Relaxed structures: P63/mmc Os(0001) on P4/nmm Ta2Se(001)

9 cells of Os(0001) on 5 of Ta2Se(001), with [1-100] along [110]; the film is strained by +0.7% and −3.1% in the plane and +0.7% along its normal. The learned potential PET-MAD placed the film on the substrate, for up to three pairs of terminations. DFT then relaxed up to 6 Å on each side of the interface, with the rest of the substrate held and the rest of the film rigid, and the same atoms of each slab alone.

The interface (Os54Se20Ta40), relaxed in r2SCAN+rVV10:
114
Lattice="3.3664 3.3664 0 -10.0992 6.7328 0 0 0 44.8" pbc="T T F"
Se -0.003 1.685 7.247
Se -6.736 5.052 7.247
Se -3.369 5.052 7.247
Se -0.003 5.052 7.247
Se -6.736 8.418 7.247
Ta -1.686 3.363 8.455
Ta 1.68 3.363 8.455
Ta -8.419 6.729 8.455
Ta -5.053 6.729 8.455
Ta -1.686 6.729 8.455
Ta 0.001 1.684 10.058
Ta -6.732 5.05 10.058
Ta -3.366 5.05 10.058
Ta 0.001 5.05 10.058
Ta -6.732 8.416 10.058
Ta -5.05 3.366 11.577
Ta -1.683 3.366 11.577
Ta 1.683 3.366 11.577
Ta -8.416 6.733 11.577
Ta -5.05 6.733 11.577
Ta 0 1.683 13.204
Ta -6.733 5.05 13.204
Ta -3.366 5.05 13.204
Ta 0 5.05 13.204
Ta -6.733 8.416 13.204
Se -5.05 3.366 14.417
Se -1.683 3.366 14.417
Se 1.683 3.366 14.417
Se -8.416 6.733 14.417
Se -5.05 6.733 14.417
Se 0 1.683 17.194
Se -6.733 5.05 17.194
Se -3.366 5.05 17.194
Se 0 5.05 17.194
Se -6.733 8.416 17.194
Ta -5.05 3.366 18.407
Ta -1.683 3.366 18.407
Ta 1.683 3.366 18.407
Ta -8.416 6.733 18.407
Ta -5.05 6.733 18.407
Ta 0 1.683 20.034
Ta -6.733 5.05 20.034
Ta -3.366 5.05 20.034
Ta 0 5.05 20.034
Ta -6.733 8.416 20.034
Ta -5.051 3.371 21.535
Ta 1.684 3.367 21.539
Ta -5.045 6.731 21.535
Ta -1.676 3.361 21.566
Ta -8.421 6.74 21.567
Ta -3.355 5.04 23.235
Ta -6.742 5.06 23.236
Ta 0 1.685 23.273
Ta -0.003 5.062 23.254
Ta -6.719 8.411 23.254
Se 1.691 3.373 24.347
Se -5.047 3.368 24.364
Se -5.046 6.735 24.366
Se -1.706 3.379 24.479
Se -8.404 6.708 24.476
Os -0.891 2.653 26.826
Os -5.377 3.768 26.831
Os -2.768 4.535 26.82
Os -0.136 5.266 26.818
Os -7.242 5.642 26.82
Os -4.643 6.401 26.833
Os -9.123 7.52 26.828
Os -6.512 8.275 26.819
Os 1.72 3.397 26.852
Os -2.01 1.551 28.917
Os 0.61 2.288 28.922
Os -3.87 3.411 28.914
Os -1.254 4.168 28.915
Os -5.749 5.285 28.912
Os -3.126 6.028 28.912
Os -7.61 7.158 28.916
Os -5.001 7.909 28.914
Os -6.861 9.768 28.918
Os -0.888 2.664 31.078
Os 1.731 3.411 31.077
Os -5.375 3.783 31.075
Os -2.755 4.532 31.075
Os -0.139 5.282 31.076
Os -7.245 5.656 31.075
Os -4.628 6.403 31.075
Os -9.114 7.523 31.078
Os -6.496 8.273 31.077
Os -2.011 1.539 33.282
Os 0.607 2.287 33.282
Os -3.881 3.409 33.282
Os -1.263 4.157 33.282
Os -5.751 5.279 33.282
Os -3.133 6.027 33.282
Os -7.622 7.15 33.282
Os -5.003 7.898 33.282
Os -6.874 9.768 33.282
Os -0.894 2.655 35.474
Os 1.724 3.403 35.474
Os -5.382 3.777 35.474
Os -2.764 4.525 35.474
Os -0.146 5.274 35.474
Os -7.253 5.648 35.474
Os -4.634 6.396 35.474
Os -9.123 7.518 35.474
Os -6.505 8.266 35.474
Os -1.999 1.552 37.575
Os 0.62 2.3 37.575
Os -3.869 3.422 37.575
Os -1.251 4.17 37.575
Os -5.739 5.293 37.575
Os -3.121 6.041 37.575
Os -7.609 7.163 37.575
Os -4.991 7.911 37.575
Os -6.861 9.781 37.575

The strained slab of P63/mmc Os(0001) alone (Os54), relaxed in r2SCAN+rVV10:
54
Lattice="3.3664 3.3664 0 -10.0992 6.7328 0 0 0 24" pbc="T T F"
Os -0.864 2.689 6.622
Os 1.754 3.437 6.622
Os -5.353 3.811 6.622
Os -2.734 4.559 6.622
Os -0.116 5.308 6.622
Os -7.223 5.682 6.622
Os -4.605 6.43 6.622
Os -9.093 7.552 6.622
Os -6.475 8.3 6.622
Os -1.975 1.575 8.712
Os 0.643 2.323 8.712
Os -3.845 3.445 8.712
Os -1.227 4.193 8.712
Os -5.716 5.315 8.712
Os -3.097 6.064 8.712
Os -7.586 7.186 8.712
Os -4.968 7.934 8.712
Os -6.838 9.804 8.712
Os -0.861 2.689 10.878
Os 1.758 3.437 10.878
Os -5.349 3.811 10.878
Os -2.731 4.559 10.878
Os -0.113 5.308 10.878
Os -7.219 5.681 10.878
Os -4.601 6.43 10.878
Os -9.09 7.552 10.878
Os -6.471 8.3 10.878
Os -1.991 1.56 13.083
Os 0.628 2.308 13.083
Os -3.861 3.43 13.083
Os -1.242 4.178 13.083
Os -5.731 5.3 13.083
Os -3.113 6.048 13.083
Os -7.601 7.17 13.083
Os -4.983 7.918 13.083
Os -6.853 9.788 13.083
Os -0.873 2.676 15.275
Os 1.745 3.424 15.275
Os -5.362 3.798 15.275
Os -2.744 4.546 15.275
Os -0.125 5.294 15.275
Os -7.232 5.668 15.275
Os -4.614 6.416 15.275
Os -9.102 7.538 15.275
Os -6.484 8.286 15.275
Os -1.978 1.573 17.376
Os 0.64 2.321 17.376
Os -3.849 3.443 17.376
Os -1.23 4.191 17.376
Os -5.719 5.313 17.376
Os -3.1 6.061 17.376
Os -7.589 7.183 17.376
Os -4.971 7.931 17.376
Os -6.841 9.802 17.376
